Relaxed structures from a DFT study of Al on Zr's site next to F on O's site in ZrO2 (P21/c)

They can include metastable forms and reference structures, such as a clean host or a free molecule. Learned potentials proposed many of the starting structures, and made any amorphous part.

A periodic cell (AlFO191Zr95), relaxed in r2SCAN:
288
Lattice="12.0494 0 -10.5175 -14.5882 -5.2251 -5.2588 -8.5635 10.4501 -10.5175" pbc="T T T"
Zr -10.204 5.448 -24.766
O -6.613 6.57 -23.795
O -11.295 3.885 -23.54
O -9.447 6.11 -22.853
O -4.275 6.126 -22.875
Zr -7.721 5.005 -22.566
Zr -12.868 5.013 -22.545
Zr -5.482 7.619 -22.139
O -8.905 3.487 -21.851
O -7.057 1.251 -21.154
O -7.057 6.494 -21.16
O -1.905 6.487 -21.143
O -11.731 3.959 -20.91
O -6.581 3.953 -20.919
O -1.435 9.18 -20.889
O -9.881 1.732 -20.221
O -4.733 1.728 -20.224
O -9.873 6.955 -20.229
O -4.729 6.951 -20.229
O 0.423 6.961 -20.203
Zr -13.305 2.841 -19.929
Zr -8.161 2.838 -19.928
Zr -3.008 2.828 -19.93
Zr -3.004 8.056 -19.921
Zr 2.153 8.064 -19.92
Zr -5.927 0.208 -19.513
Zr -5.922 5.443 -19.508
Zr -0.765 5.438 -19.499
Zr -16.22 5.456 -19.513
Zr -11.078 5.472 -19.493
O -4.193 4.345 -19.218
O -14.493 4.372 -19.223
O -9.355 4.354 -19.221
O 0.964 9.577 -19.207
O -7.497 1.341 -18.529
O -2.344 1.34 -18.523
O -12.646 6.634 -18.507
O -7.493 6.573 -18.527
O -2.339 6.567 -18.517
O 2.811 6.569 -18.516
O -7.016 -1.355 -18.295
O -17.318 3.892 -18.288
O -12.178 3.899 -18.281
O -7.026 3.885 -18.291
O -1.865 3.878 -18.288
O -1.864 9.106 -18.277
O -10.315 0.87 -17.6
O -5.173 0.874 -17.598
O -0.015 0.872 -17.593
O -10.332 6.129 -17.594
O -5.164 6.105 -17.595
O -0.013 6.092 -17.579
O 5.138 6.097 -17.588
O -15.453 6.162 -17.607
Zr -8.587 -0.229 -17.308
Zr -3.445 -0.221 -17.302
Zr -18.914 4.992 -17.309
Zr -13.743 5.012 -17.293
Zr -8.62 5.024 -17.306
Zr -3.439 5.005 -17.302
Zr 1.725 4.994 -17.299
Zr -11.506 2.388 -16.882
Zr -6.361 2.397 -16.887
Zr -1.202 2.39 -16.879
Zr -6.354 7.619 -16.881
Zr -1.195 7.616 -16.875
Zr 3.952 7.617 -16.875
Zr -11.567 7.692 -16.857
O -4.627 -1.739 -16.59
O -14.939 3.511 -16.589
O -9.787 3.492 -16.591
O -4.628 3.488 -16.596
O 0.529 3.481 -16.594
O -4.626 8.72 -16.588
O 0.53 8.716 -16.586
O -2.779 -3.954 -15.893
O -13.088 1.268 -15.895
O -7.931 1.267 -15.901
O -2.78 1.268 -15.895
O 2.38 1.256 -15.899
O -13.109 6.474 -15.883
O -7.925 6.498 -15.898
O -2.775 6.495 -15.891
O 2.376 6.492 -15.889
O -7.452 -1.27 -15.663
O -2.302 -1.269 -15.652
O -12.6 3.946 -15.656
O -17.76 3.968 -15.66
O -7.458 3.959 -15.662
O -2.298 3.957 -15.663
O 2.86 3.951 -15.663
O -7.454 9.18 -15.663
O -2.297 9.188 -15.656
O -5.601 -3.494 -14.968
O -0.447 -3.492 -14.966
O -15.908 1.743 -14.965
O -10.753 1.724 -14.973
O -5.604 1.737 -14.969
O -0.449 1.733 -14.965
O 4.701 1.726 -14.976
O -10.727 6.917 -14.976
O -15.89 6.979 -15.026
O -5.599 6.963 -14.966
O -0.45 6.973 -14.953
Zr -9.024 -2.391 -14.678
Zr -3.879 -2.393 -14.669
Zr 1.27 -2.387 -14.67
Zr -19.334 2.837 -14.672
Zr -14.176 2.832 -14.67
Zr -9.026 2.83 -14.679
Zr -3.878 2.836 -14.678
Zr 1.286 2.829 -14.68
Zr 6.424 2.809 -14.691
Zr -9.036 8.051 -14.677
Zr -3.872 8.061 -14.676
Zr -11.947 0.218 -14.251
Zr -6.79 0.22 -14.258
Zr 3.524 0.211 -14.254
Zr -11.927 5.44 -14.256
Zr -6.793 5.447 -14.256
Zr -1.633 5.446 -14.252
Zr 3.519 5.438 -14.255
Zr -17.077 5.459 -14.26
Zr -1.643 0.224 -14.249
O -10.219 -0.885 -13.96
O -5.067 -0.882 -13.955
O 0.086 -0.879 -13.96
O 5.25 4.324 -13.971
O -20.522 4.352 -13.961
O -15.362 4.357 -13.963
O -5.06 4.357 -13.971
O 0.096 4.351 -13.967
O -5.066 9.571 -13.959
O -10.221 4.328 -13.95
O -3.215 -3.879 -13.258
O -13.521 1.343 -13.265
O -8.368 1.341 -13.271
O -3.215 1.348 -13.269
O 1.941 1.342 -13.269
O 7.093 1.326 -13.313
O -8.369 6.564 -13.262
O -3.21 6.577 -13.264
O 1.946 6.575 -13.265
O -13.507 6.571 -13.248
O -13.047 -1.346 -13.028
O -7.886 -1.342 -13.03
O -2.742 -1.339 -13.009
O 2.416 -1.343 -13.032
O -18.187 3.888 -13.033
O -13.045 3.88 -13.023
O -7.887 3.882 -13.036
O -2.733 3.886 -13.038
O 2.42 3.881 -13.033
O -7.886 9.104 -13.028
O -6.036 -4.339 -12.321
O -16.347 0.88 -12.337
O -11.191 0.877 -12.337
O -6.036 0.885 -12.345
O -0.883 0.882 -12.339
O 4.27 0.88 -12.348
O 9.412 0.866 -12.347
O -11.189 6.101 -12.329
O -6.038 6.109 -12.338
O -0.883 6.106 -12.333
Zr -4.308 5.016 -12.055
Zr -14.63 -0.234 -12.04
Zr -9.464 -0.22 -12.046
Zr -4.317 -0.216 -12.035
Zr 0.841 -0.218 -12.045
Zr 5.99 -0.22 -12.033
Zr -14.614 4.998 -12.036
Zr -9.463 5.002 -12.042
Zr 0.843 5.004 -12.046
Zr -7.22 -2.823 -11.616
Zr -2.082 -2.836 -11.607
Zr -17.538 2.391 -11.621
Zr -12.381 2.386 -11.618
Zr -7.231 2.393 -11.631
Zr -2.074 2.393 -11.627
Zr 3.079 2.391 -11.625
Zr 8.244 2.377 -11.643
Zr -12.372 7.613 -11.593
Zr -7.234 7.616 -11.62
Zr -2.071 7.622 -11.621
O -5.501 3.5 -11.352
O -10.657 -1.733 -11.329
O -5.511 -1.706 -11.299
O -0.353 -1.725 -11.325
O 4.803 -1.728 -11.321
O -15.811 3.494 -11.331
O -10.656 3.489 -11.324
O -0.345 3.491 -11.335
O 4.806 3.489 -11.333
O -10.653 8.715 -11.315
O -5.501 8.712 -11.33
O 6.664 1.27 -10.651
O -8.798 -3.952 -10.634
O -3.654 -3.95 -10.619
O -13.958 1.261 -10.634
O -8.809 1.274 -10.643
O -3.647 1.27 -10.645
O 1.504 1.269 -10.637
O -8.806 6.496 -10.63
O -3.648 6.503 -10.636
O -13.488 -1.278 -10.396
O -8.326 -1.263 -10.399
O 1.983 -1.268 -10.402
O -13.479 3.949 -10.395
O -8.326 3.96 -10.406
O -3.17 3.967 -10.415
O 1.982 3.954 -10.402
O -8.324 9.183 -10.396
O -3.18 -1.278 -10.349
O -11.628 -3.496 -9.708
O -6.486 -3.453 -9.686
O -11.626 1.728 -9.7
O -6.481 1.749 -9.725
O -1.325 1.733 -9.712
O 3.84 1.726 -9.714
O -6.477 6.966 -9.7
Zr -15.081 -2.403 -9.424
Zr -9.905 -2.389 -9.423
Zr 0.408 -2.39 -9.416
Zr -4.775 -2.337 -9.354
Zr -9.898 2.831 -9.417
Zr 0.401 2.83 -9.417
Zr -4.756 2.859 -9.443
Zr -12.823 0.213 -8.993
Zr -7.659 0.228 -8.99
Zr -2.517 0.22 -8.98
Zr 2.646 0.223 -8.992
Zr 7.802 0.221 -8.986
Zr -7.668 5.449 -8.991
Zr -2.509 5.448 -8.993
O -16.25 -0.885 -8.701
O -11.085 -0.878 -8.701
O -0.806 -0.898 -8.69
O 4.368 -0.883 -8.694
O -11.085 4.345 -8.699
O -0.784 4.349 -8.705
O -5.936 4.36 -8.713
O -5.92 -0.806 -8.647
O -9.244 -3.879 -7.999
O -9.217 1.331 -8.002
O 1.068 1.342 -8.01
O 6.225 1.344 -8.01
O -4.139 1.363 -8.045
O -4.086 6.573 -8.006
O -8.749 -1.351 -7.767
O -13.92 -1.347 -7.77
O 1.54 -1.34 -7.773
O -8.754 3.87 -7.776
O -3.608 3.879 -7.784
O -3.721 -1.193 -7.639
O -12.069 -4.346 -7.078
Al -5.168 0.093 -7.12
O -6.835 0.887 -7.092
O -1.743 0.907 -7.106
O 3.399 0.883 -7.078
Zr -10.339 -0.221 -6.785
Zr -0.035 -0.223 -6.788
Zr 5.127 -0.218 -6.784
Zr -5.18 4.999 -6.792
Zr -8.149 -2.854 -6.378
Zr -13.259 -2.834 -6.365
Zr -8.064 2.357 -6.38
Zr -2.977 2.353 -6.37
Zr 2.202 2.39 -6.362
O -11.522 -1.737 -6.072
F -6.318 -1.653 -6.106
O -1.236 -1.712 -6.061
O -6.362 3.48 -6.085
O -1.235 3.484 -6.069
O -4.516 1.072 -5.529
O -9.669 -3.949 -5.396
O 0.624 1.265 -5.377
O -9.181 -1.282 -5.149
O -4.049 3.915 -5.147
O -3.977 -1.454 -4.958
O -2.235 1.723 -4.459
Zr -5.572 -2.408 -4.088
Zr -3.407 0.166 -3.784
Zr 1.762 0.217 -3.735
O -6.805 -0.897 -3.452
O -1.648 -0.886 -3.436
O 0.188 1.341 -2.751
O -4.5 -1.344 -2.446
Zr -0.912 -0.219 -1.532
